Relaxed structures from a DFT study of these cases:
- tricarbonyl(trimethylenemethane)ruthenium adsorbed on a full inhibitor layer of acetylacetone (enol) (bound by Hacac → C5H7O2* + ½ H2; 3.4 per nm²) on bare TiN(100)
- the reaction Ru(tmm)(CO)3 → Ru(tmm)(CO)2* + CO* (Ru(tmm)(CO)3 = tricarbonyl(trimethylenemethane)ruthenium) at a full inhibitor layer of acetylacetone (enol) (bound by Hacac → C5H7O2* + ½ H2; 3.4 per nm²) on bare TiN(100)
- the reaction [C5H7O2]* + Ru(tmm)(CO)3 → [C5H7O2]Ru(tmm)(CO)2* + CO (Ru(tmm)(CO)3 = tricarbonyl(trimethylenemethane)ruthenium) at a full inhibitor layer of acetylacetone (enol) (bound by Hacac → C5H7O2* + ½ H2; 3.4 per nm²) on bare TiN(100)
- tricarbonyl(trimethylenemethane)ruthenium adsorbed on a full inhibitor layer of acetylacetone (enol) (bound by Hacac → C5H7O2* + ½ H2; 3.4 per nm²), less one molecule per cell, on bare TiN(100)
- the reaction [C5H7O2]* + Ru(tmm)(CO)3 → [C5H7O2]Ru(tmm)(CO)2* + CO (Ru(tmm)(CO)3 = tricarbonyl(trimethylenemethane)ruthenium) at a full inhibitor layer of acetylacetone (enol) (bound by Hacac → C5H7O2* + ½ H2; 3.4 per nm²), less one molecule per cell, on bare TiN(100)

They can include metastable forms and reference structures, such as a clean host or a free molecule. Learned potentials proposed many of the starting structures, and made any amorphous part.

A slab (C32H41N80O13RuTi80), relaxed in r2SCAN+rVV10 with the first 80 atoms held:
247
Lattice="13.3585 0 0 0 13.3585 0 0 0 27.5" pbc="T T F"
N 0 0 6
N 6.679 0 6
Ti 4.676 0.668 6
Ti 11.355 0.668 6
N 2.672 1.336 6
N 9.351 1.336 6
Ti 0.668 2.004 6
Ti 7.347 2.004 6
N 5.343 2.672 6
N 12.023 2.672 6
Ti 3.34 3.34 6
Ti 10.019 3.34 6
N 1.336 4.008 6
N 8.015 4.008 6
Ti 6.011 4.676 6
Ti 12.691 4.676 6
N 4.008 5.343 6
N 10.687 5.343 6
Ti 2.004 6.011 6
Ti 8.683 6.011 6
N 0 6.679 6
N 6.679 6.679 6
Ti 4.676 7.347 6
Ti 11.355 7.347 6
N 2.672 8.015 6
N 9.351 8.015 6
Ti 0.668 8.683 6
Ti 7.347 8.683 6
N 5.343 9.351 6
N 12.023 9.351 6
Ti 3.34 10.019 6
Ti 10.019 10.019 6
N 1.336 10.687 6
N 8.015 10.687 6
Ti 6.011 11.355 6
Ti 12.691 11.355 6
N 4.008 12.023 6
N 10.687 12.023 6
Ti 2.004 12.691 6
Ti 8.683 12.691 6
Ti 0 0 8.112
Ti 6.679 0 8.112
N 4.676 0.668 8.112
N 11.355 0.668 8.112
Ti 2.672 1.336 8.112
Ti 9.351 1.336 8.112
N 0.668 2.004 8.112
N 7.347 2.004 8.112
Ti 5.343 2.672 8.112
Ti 12.023 2.672 8.112
N 3.34 3.34 8.112
N 10.019 3.34 8.112
Ti 1.336 4.008 8.112
Ti 8.015 4.008 8.112
N 6.011 4.676 8.112
N 12.691 4.676 8.112
Ti 4.008 5.343 8.112
Ti 10.687 5.343 8.112
N 2.004 6.011 8.112
N 8.683 6.011 8.112
Ti 0 6.679 8.112
Ti 6.679 6.679 8.112
N 4.676 7.347 8.112
N 11.355 7.347 8.112
Ti 2.672 8.015 8.112
Ti 9.351 8.015 8.112
N 0.668 8.683 8.112
N 7.347 8.683 8.112
Ti 5.343 9.351 8.112
Ti 12.023 9.351 8.112
N 3.34 10.019 8.112
N 10.019 10.019 8.112
Ti 1.336 10.687 8.112
Ti 8.015 10.687 8.112
N 6.011 11.355 8.112
N 12.691 11.355 8.112
Ti 4.008 12.023 8.112
Ti 10.687 12.023 8.112
N 2.004 12.691 8.112
N 8.683 12.691 8.112
N 0.001 0.004 10.238
N 6.676 0 10.245
Ti 4.647 0.661 10.216
Ti 11.322 0.651 10.216
Ti 0.697 2.014 10.229
Ti 7.376 2.012 10.231
N 5.347 2.676 10.238
N 12.025 2.669 10.234
Ti 3.31 3.341 10.221
Ti 9.992 3.328 10.221
Ti 6.045 4.696 10.235
Ti 12.727 4.686 10.222
N 4.009 5.348 10.247
N 10.691 5.337 10.235
Ti 1.984 6.024 10.24
Ti 8.665 6.001 10.218
Ti 11.371 7.345 10.22
N 9.354 8.012 10.23
Ti 7.335 8.649 10.236
Ti 0.695 8.669 10.233
N 5.337 9.351 10.246
N 12.029 9.35 10.233
Ti 3.327 10.023 10.245
Ti 10.018 10.034 10.205
N 8.003 10.684 10.234
Ti 5.976 11.346 10.242
Ti 12.689 11.353 10.221
Ti 2.037 12.682 10.223
Ti 8.707 12.7 10.21
N 2.673 1.336 10.255
N 9.352 1.334 10.253
N 1.337 4.014 10.268
N 8.015 4.005 10.267
N -0.001 6.684 10.264
N 6.669 6.678 10.264
Ti 4.661 7.369 10.254
N 2.673 8.018 10.285
N 1.332 10.689 10.256
N 4.009 12.018 10.267
N 10.691 12.018 10.252
Ti 5.359 2.676 12.21
Ti 12.028 2.67 12.206
Ti 10.692 5.347 12.207
Ti 4.006 5.359 12.222
Ti 9.362 8.011 12.244
Ti 12.022 9.357 12.213
Ti 8.012 10.682 12.206
Ti 6.683 13.351 12.227
Ti 13.356 13.353 12.214
N 4.702 0.675 12.308
N 11.384 0.663 12.309
N 10.043 3.34 12.323
N 3.356 3.356 12.318
N 12.668 4.665 12.33
N 2.014 6.017 12.333
N 8.711 6.012 12.312
N 11.34 7.352 12.324
N 0.642 8.698 12.319
Ti 5.334 9.344 12.285
N 3.34 10.023 12.317
N 10.009 10.006 12.306
N 12.677 11.363 12.314
N 1.99 12.713 12.293
N 8.66 12.671 12.311
Ti 2.66 1.348 12.381
Ti 9.347 1.325 12.378
N 0.652 1.994 12.359
N 7.333 1.986 12.36
Ti 1.333 4.017 12.42
Ti 8.038 4.006 12.418
N 5.996 4.662 12.351
Ti 6.699 6.672 12.398
Ti 13.35 6.673 12.409
N 4.668 7.342 12.364
N 7.359 8.695 12.357
Ti 1.327 10.702 12.392
N 6.031 11.358 12.37
Ti 4.009 12.041 12.413
Ti 10.669 12.012 12.395
Ti 2.633 8.039 12.476
O 9.631 1.097 14.345
O 2.914 1.284 14.343
O 1.308 10.835 14.311
O 8.127 3.955 14.432
O 1.254 4.069 14.426
O 6.77 6.518 14.404
O 13.219 6.632 14.405
O 10.634 11.805 14.405
O 2.475 8.159 14.484
O 4.043 11.985 14.475
O 9.48 8.113 14.571
O 5.512 9.324 14.619
H 11.962 2.807 14.799
H 5.126 3.243 14.76
C 3.885 1.527 15.139
H 10.324 3.393 15.115
H 3.44 3.626 15.127
H 4.321 6.766 15.1
C 10.556 1.26 15.194
C 11.063 2.652 15.414
C 4.263 2.96 15.38
C 6.272 5.999 15.447
C 8.89 8.694 15.371
C 6.309 9.347 15.448
C 12.84 6.204 15.532
C 11.069 12.213 15.528
C 7.633 3.917 15.6
C 0.676 3.992 15.557
C 1.462 10.8 15.566
C 4.369 12.498 15.579
H 0.838 1.87 15.729
C 2.128 8.383 15.687
C 4.558 0.522 15.814
H 7.725 1.794 15.789
C 11.14 0.2 15.906
C 4.974 6.544 15.948
H 12.034 8.134 15.995
H 12.328 10.547 15.966
H 0.302 12.542 15.972
O 7.959 12.493 15.953
H 2.021 12.812 15.973
C 6.807 4.906 16.137
C 13.192 4.969 16.093
H 2.245 6.283 16.144
H 10.901 6.789 16.204
C 1.764 9.622 16.245
C 7.956 11.375 16.186
C 11.939 7.106 16.341
C 1.251 12.101 16.284
C 0.941 2.749 16.367
C 7.862 2.674 16.418
H 11.392 2.813 16.44
H 4.593 3.112 16.409
H 5.109 7.491 16.477
H 4.341 10.563 16.524
C 11.544 11.133 16.455
H 4.488 5.843 16.622
H 10.71 10.455 16.643
H 5.153 0.8 16.677
H 1.974 2.749 16.725
C 2.143 7.231 16.664
Ru 7.776 9.516 16.655
H 11.72 0.446 16.788
H 8.889 2.639 16.786
C 4.529 11.601 16.777
H 6.348 4.675 17.09
H 12.791 4.768 17.079
H 0.279 2.673 17.229
H 1.221 7.221 17.246
H 5.525 11.712 17.203
H 7.193 2.633 17.277
H 1.69 9.647 17.327
H 12.162 7.049 17.408
H 2.962 7.348 17.377
H 11.916 11.516 17.404
H 1.266 11.994 17.369
H 3.819 11.906 17.55
H 8.442 7.009 17.853
H 6.636 7.276 18.024
C 7.626 7.709 17.985
H 10.006 8.856 18.33
C 9.153 9.515 18.443
C 6.776 9.865 18.642
C 7.866 8.941 18.665
H 5.763 9.482 18.678
H 9.361 10.508 18.821
H 6.926 10.859 19.045

A slab (C32H41N80O13RuTi80), relaxed in r2SCAN+rVV10 with the first 80 atoms held:
247
Lattice="13.3585 0 0 0 13.3585 0 0 0 27.5" pbc="T T F"
N 0 0 6
N 6.679 0 6
Ti 4.676 0.668 6
Ti 11.355 0.668 6
N 2.672 1.336 6
N 9.351 1.336 6
Ti 0.668 2.004 6
Ti 7.347 2.004 6
N 5.343 2.672 6
N 12.023 2.672 6
Ti 3.34 3.34 6
Ti 10.019 3.34 6
N 1.336 4.008 6
N 8.015 4.008 6
Ti 6.011 4.676 6
Ti 12.691 4.676 6
N 4.008 5.343 6
N 10.687 5.343 6
Ti 2.004 6.011 6
Ti 8.683 6.011 6
N 0 6.679 6
N 6.679 6.679 6
Ti 4.676 7.347 6
Ti 11.355 7.347 6
N 2.672 8.015 6
N 9.351 8.015 6
Ti 0.668 8.683 6
Ti 7.347 8.683 6
N 5.343 9.351 6
N 12.023 9.351 6
Ti 3.34 10.019 6
Ti 10.019 10.019 6
N 1.336 10.687 6
N 8.015 10.687 6
Ti 6.011 11.355 6
Ti 12.691 11.355 6
N 4.008 12.023 6
N 10.687 12.023 6
Ti 2.004 12.691 6
Ti 8.683 12.691 6
Ti 0 0 8.112
Ti 6.679 0 8.112
N 4.676 0.668 8.112
N 11.355 0.668 8.112
Ti 2.672 1.336 8.112
Ti 9.351 1.336 8.112
N 0.668 2.004 8.112
N 7.347 2.004 8.112
Ti 5.343 2.672 8.112
Ti 12.023 2.672 8.112
N 3.34 3.34 8.112
N 10.019 3.34 8.112
Ti 1.336 4.008 8.112
Ti 8.015 4.008 8.112
N 6.011 4.676 8.112
N 12.691 4.676 8.112
Ti 4.008 5.343 8.112
Ti 10.687 5.343 8.112
N 2.004 6.011 8.112
N 8.683 6.011 8.112
Ti 0 6.679 8.112
Ti 6.679 6.679 8.112
N 4.676 7.347 8.112
N 11.355 7.347 8.112
Ti 2.672 8.015 8.112
Ti 9.351 8.015 8.112
N 0.668 8.683 8.112
N 7.347 8.683 8.112
Ti 5.343 9.351 8.112
Ti 12.023 9.351 8.112
N 3.34 10.019 8.112
N 10.019 10.019 8.112
Ti 1.336 10.687 8.112
Ti 8.015 10.687 8.112
N 6.011 11.355 8.112
N 12.691 11.355 8.112
Ti 4.008 12.023 8.112
Ti 10.687 12.023 8.112
N 2.004 12.691 8.112
N 8.683 12.691 8.112
N 0.003 0.002 10.232
Ti 4.668 0.649 10.233
Ti 11.323 0.659 10.204
Ti 0.703 2.008 10.22
Ti 7.378 1.985 10.234
N 5.348 2.671 10.241
N 12.024 2.673 10.23
Ti 3.313 3.333 10.221
Ti 9.988 3.34 10.221
Ti 6.049 4.687 10.223
Ti 12.722 4.687 10.21
N 4.008 5.342 10.244
N 10.685 5.342 10.238
Ti 1.98 6.024 10.229
Ti 8.654 6.018 10.23
Ti 11.36 7.345 10.231
Ti 4.672 7.358 10.241
Ti 0.694 8.669 10.226
Ti 7.343 8.671 10.242
N 12.021 9.349 10.236
N 5.338 9.352 10.243
Ti 3.324 10.029 10.237
Ti 9.986 10.036 10.217
Ti 12.707 11.344 10.216
N 10.694 12.016 10.235
Ti 2.035 12.687 10.225
Ti 8.686 12.686 10.225
N 2.682 1.332 10.262
N 9.356 1.337 10.265
N 1.337 4.013 10.257
N 8.014 4.003 10.257
N 6.669 6.683 10.275
N 13.351 6.685 10.259
N 2.675 8.015 10.274
N 9.351 8.014 10.25
N 1.337 10.687 10.259
N 8.005 10.688 10.263
Ti 6.018 11.346 10.258
N 4.016 12.018 10.271
N 6.68 13.354 10.269
Ti 5.342 2.674 12.211
Ti 12.021 2.676 12.196
Ti 10.682 5.348 12.218
Ti 4.001 5.354 12.22
Ti 12.021 9.345 12.215
N 8.721 12.717 12.223
Ti 0.002 13.356 12.203
N 4.707 0.677 12.336
N 11.394 0.678 12.297
N 0.653 1.997 12.329
N 7.344 1.986 12.349
N 10.044 3.348 12.342
N 3.356 3.358 12.339
N 5.988 4.662 12.323
N 12.663 4.668 12.296
N 2.01 6.006 12.321
N 8.697 6.01 12.331
N 4.659 7.331 12.342
N 11.336 7.349 12.339
Ti 9.352 8.014 12.295
N 0.644 8.686 12.307
N 7.342 8.681 12.342
Ti 5.318 9.324 12.278
N 3.333 10.014 12.299
N 10.021 10.001 12.324
N 5.981 11.336 12.299
N 12.691 11.355 12.31
Ti 10.697 12.013 12.348
N 1.991 12.704 12.297
Ti 6.697 0.012 12.371
Ti 2.672 1.345 12.412
Ti 9.387 1.321 12.439
Ti 1.339 4.006 12.384
Ti 8.037 3.988 12.388
Ti 6.688 6.65 12.442
Ti 13.351 6.668 12.39
Ti 2.643 8.016 12.45
Ti 1.338 10.692 12.409
Ti 8.027 10.697 12.439
Ti 4.015 12.04 12.439
O 10.625 12.037 14.246
O 9.606 1.228 14.432
O 2.805 1.361 14.365
O 7.872 4.023 14.363
O 1.063 4.102 14.374
O 6.625 6.616 14.449
O 13.178 6.676 14.404
O 2.485 8.084 14.418
O 1.316 10.745 14.358
C 7.642 11.668 14.365
O 3.979 12.069 14.421
O 7.128 12.789 14.418
O 5.224 9.333 14.506
O 9.251 8.159 14.625
H 5.812 1.995 14.929
H 12.341 1.995 14.922
C 0.089 3.822 15.144
C 6.119 9.778 15.109
H 0.71 1.767 15.203
C 6.977 3.761 15.227
C 8.619 8.974 15.189
H 7.494 1.673 15.262
C 12.562 6.148 15.376
H 12.267 10.527 15.418
C 3.324 1.404 15.529
C 6.671 2.326 15.529
C 13.209 2.373 15.479
C 6.176 6.107 15.527
C 10.917 12.147 15.47
C 10.066 1.122 15.614
H 3.637 3.512 15.551
C 1.938 8.104 15.567
C 1.192 10.504 15.597
C 12.592 4.78 15.693
H 2.187 5.986 15.742
C 3.947 12.346 15.655
H 9.869 3.228 15.918
C 6.257 4.756 15.887
H 11.816 8.081 15.902
H 4.655 7.525 15.96
H 10.666 10.147 16.015
Ru 7.626 10.317 16.014
H 0.126 12.314 16.029
C 11.461 10.887 16.059
C 3.826 0.287 16.185
C 3.296 2.731 16.234
H 10.692 6.745 16.231
C 1.347 9.23 16.161
H 3.459 10.358 16.245
C 10.702 13.346 16.154
C 11.74 7.055 16.252
C 2.037 6.848 16.393
H 12.961 2.239 16.534
C 9.879 2.316 16.515
H 2.273 2.992 16.513
H 11.911 4.447 16.467
C 5.478 7.028 16.474
C 0.915 11.7 16.466
H 1.799 12.336 16.494
H 6.372 2.182 16.569
C 4.016 11.208 16.629
H 5.679 4.453 16.749
H 5.044 10.878 16.732
H 6.176 7.81 16.781
H 8.913 2.247 17.023
H 1.14 6.698 16.994
H 3.915 2.725 17.13
H 2.877 6.923 17.086
H 11.808 10.975 17.085
H 11.01 0.046 17.191
H 4.044 0.399 17.24
H 1.081 9.129 17.207
H 7.756 12.888 17.155
H 10.649 2.366 17.284
H 12.075 6.996 17.291
H 5.115 6.503 17.355
C 7.114 12.046 17.391
H 0.652 11.425 17.486
H 6.071 12.28 17.533
H 3.638 11.491 17.611
H 9.673 11.653 17.627
C 9.081 10.76 17.746
H 9.591 9.87 18.096
C 7.704 10.928 18.052
C 6.959 9.727 18.177
H 5.884 9.763 18.299
H 7.458 8.846 18.561

A slab (C32H41N80O13RuTi80), relaxed in r2SCAN+rVV10 with the first 80 atoms held:
247
Lattice="13.3585 0 0 0 13.3585 0 0 0 27.5" pbc="T T F"
N 0 0 6
N 6.679 0 6
Ti 4.676 0.668 6
Ti 11.355 0.668 6
N 2.672 1.336 6
N 9.351 1.336 6
Ti 0.668 2.004 6
Ti 7.347 2.004 6
N 5.343 2.672 6
N 12.023 2.672 6
Ti 3.34 3.34 6
Ti 10.019 3.34 6
N 1.336 4.008 6
N 8.015 4.008 6
Ti 6.011 4.676 6
Ti 12.691 4.676 6
N 4.008 5.343 6
N 10.687 5.343 6
Ti 2.004 6.011 6
Ti 8.683 6.011 6
N 0 6.679 6
N 6.679 6.679 6
Ti 4.676 7.347 6
Ti 11.355 7.347 6
N 2.672 8.015 6
N 9.351 8.015 6
Ti 0.668 8.683 6
Ti 7.347 8.683 6
N 5.343 9.351 6
N 12.023 9.351 6
Ti 3.34 10.019 6
Ti 10.019 10.019 6
N 1.336 10.687 6
N 8.015 10.687 6
Ti 6.011 11.355 6
Ti 12.691 11.355 6
N 4.008 12.023 6
N 10.687 12.023 6
Ti 2.004 12.691 6
Ti 8.683 12.691 6
Ti 0 0 8.112
Ti 6.679 0 8.112
N 4.676 0.668 8.112
N 11.355 0.668 8.112
Ti 2.672 1.336 8.112
Ti 9.351 1.336 8.112
N 0.668 2.004 8.112
N 7.347 2.004 8.112
Ti 5.343 2.672 8.112
Ti 12.023 2.672 8.112
N 3.34 3.34 8.112
N 10.019 3.34 8.112
Ti 1.336 4.008 8.112
Ti 8.015 4.008 8.112
N 6.011 4.676 8.112
N 12.691 4.676 8.112
Ti 4.008 5.343 8.112
Ti 10.687 5.343 8.112
N 2.004 6.011 8.112
N 8.683 6.011 8.112
Ti 0 6.679 8.112
Ti 6.679 6.679 8.112
N 4.676 7.347 8.112
N 11.355 7.347 8.112
Ti 2.672 8.015 8.112
Ti 9.351 8.015 8.112
N 0.668 8.683 8.112
N 7.347 8.683 8.112
Ti 5.343 9.351 8.112
Ti 12.023 9.351 8.112
N 3.34 10.019 8.112
N 10.019 10.019 8.112
Ti 1.336 10.687 8.112
Ti 8.015 10.687 8.112
N 6.011 11.355 8.112
N 12.691 11.355 8.112
Ti 4.008 12.023 8.112
Ti 10.687 12.023 8.112
N 2.004 12.691 8.112
N 8.683 12.691 8.112
N 0.001 0.001 10.244
N 6.678 0.005 10.241
Ti 4.64 0.662 10.223
Ti 11.32 0.651 10.226
Ti 0.7 2.004 10.23
Ti 7.376 2.01 10.229
N 5.342 2.675 10.239
N 12.022 2.669 10.237
Ti 3.31 3.335 10.236
Ti 9.99 3.331 10.229
Ti 6.043 4.694 10.224
Ti 12.723 4.682 10.216
N 4.007 5.341 10.247
N 10.688 5.339 10.241
Ti 1.98 6.023 10.23
Ti 8.656 6 10.214
Ti 11.378 7.341 10.222
Ti 4.673 7.35 10.233
N 9.359 8.015 10.235
Ti 0.692 8.674 10.228
Ti 7.342 8.656 10.207
N 12.03 9.35 10.237
N 5.339 9.352 10.239
Ti 3.321 10.03 10.228
Ti 10.027 10.048 10.209
N 8.01 10.688 10.236
Ti 5.99 11.361 10.223
Ti 12.697 11.351 10.232
Ti 2.03 12.682 10.231
Ti 8.712 12.706 10.218
N 2.672 1.334 10.27
N 9.352 1.338 10.266
N 1.336 4.01 10.263
N 8.013 4.006 10.259
N -0.001 6.684 10.262
N 6.671 6.681 10.258
N 2.678 8.015 10.268
N 1.333 10.687 10.266
N 4.01 12.019 10.263
N 10.695 12.022 10.259
Ti 5.339 2.675 12.213
Ti 12.013 2.67 12.207
Ti 10.684 5.35 12.22
Ti 4.007 5.357 12.229
Ti 9.35 8.018 12.209
Ti 5.353 9.346 12.224
Ti 12.019 9.353 12.222
Ti 8.021 10.683 12.21
Ti 13.356 13.346 12.222
Ti 6.679 13.353 12.217
N 4.699 0.675 12.328
N 11.377 0.671 12.334
N 0.65 1.996 12.337
N 7.327 1.996 12.338
N 5.986 4.675 12.321
N 12.663 4.671 12.303
N 2.017 6.006 12.318
N 8.708 6.024 12.319
N 4.681 7.346 12.341
N 11.332 7.353 12.349
N 0.656 8.684 12.3
N 7.361 8.703 12.331
N 3.358 10.012 12.301
N 10.013 9.996 12.339
N 12.689 11.352 12.333
N 1.99 12.695 12.312
N 8.661 12.68 12.321
Ti 2.672 1.328 12.432
Ti 9.352 1.329 12.426
N 3.353 3.354 12.367
N 10.036 3.354 12.355
Ti 1.339 4 12.39
Ti 8.022 4.004 12.39
Ti 0.011 6.678 12.399
Ti 6.702 6.679 12.404
Ti 2.681 8.025 12.432
Ti 1.341 10.682 12.429
N 6.039 11.345 12.352
Ti 4.006 12.021 12.414
Ti 10.679 12.022 12.415
O 2.77 1.267 14.426
O 9.458 1.267 14.401
O 1.026 4.121 14.397
O 7.769 4.159 14.37
O 13.25 6.725 14.405
O 6.758 6.828 14.415
O 2.632 8.07 14.381
O 1.338 10.629 14.375
O 4.043 12.028 14.373
O 10.602 11.974 14.385
H 12.174 2.134 14.824
H 5.457 2.403 14.811
H 0.516 1.784 15.159
H 7.092 1.866 15.203
C 0.036 3.878 15.152
C 6.825 4.002 15.206
C 13.045 2.437 15.424
C 12.585 6.232 15.369
H 11.082 7.733 15.443
C 6.331 2.604 15.451
C 6.343 6.416 15.541
C 9.82 1.195 15.617
C 3.244 1.255 15.605
C 2.264 8.086 15.597
C 1.309 10.409 15.625
C 10.521 12.147 15.638
C 4.278 12.32 15.583
C 12.592 4.878 15.729
H 10.112 3.297 15.806
H 3.219 3.382 15.817
H 5.852 10.911 15.849
C 6.232 5.065 15.9
H 1.796 6.054 15.961
H 5.186 8.14 16.043
H 13.301 12.006 16.012
C 11.736 7.201 16.14
H 11.574 10.342 16.102
C 3.931 0.178 16.185
H 3.488 6.433 16.173
C 1.692 9.201 16.229
C 10.249 0.02 16.251
C 3.032 2.498 16.43
C 9.732 2.47 16.408
C 2.48 6.81 16.358
H 9.842 10.28 16.393
C 4.966 11.254 16.39
H 12.741 2.285 16.462
H 5.975 2.475 16.473
H 11.896 4.571 16.499
C 5.934 7.491 16.509
H 4.294 10.395 16.486
C 10.728 10.918 16.481
C 0.829 11.558 16.469
H 1.604 12.331 16.482
H 8.69 2.717 16.621
H 12.393 7.951 16.592
H 6.808 8.113 16.722
H 1.992 2.562 16.758
H 5.636 4.826 16.772
H 11.137 6.721 16.913
H 4.217 0.299 17.223
H 10.38 0.068 17.325
H 3.667 2.514 17.315
H 1.53 9.122 17.297
H 10.276 2.411 17.351
H 2.318 6.92 17.43
H 5.544 7.093 17.445
H 5.254 11.596 17.384
H 10.881 11.152 17.535
H 0.609 11.263 17.495
H 7.88 1.142 17.975
H 6.084 0.979 18.31
O 9.018 4.86 18.437
C 7.071 1.208 18.691
C 8.303 4.169 19.002
O 4.517 4.331 19.146
C 5.509 3.853 19.465
H 9.464 1.376 19.849
Ru 7.14 3.03 20.019
C 7.348 0.956 20.069
C 8.62 1.422 20.527
H 5.252 0.976 20.622
C 6.256 1.198 20.96
H 8.852 1.357 21.583
C 7.321 4.014 21.645
H 6.425 1.129 22.028
O 7.433 4.554 22.648
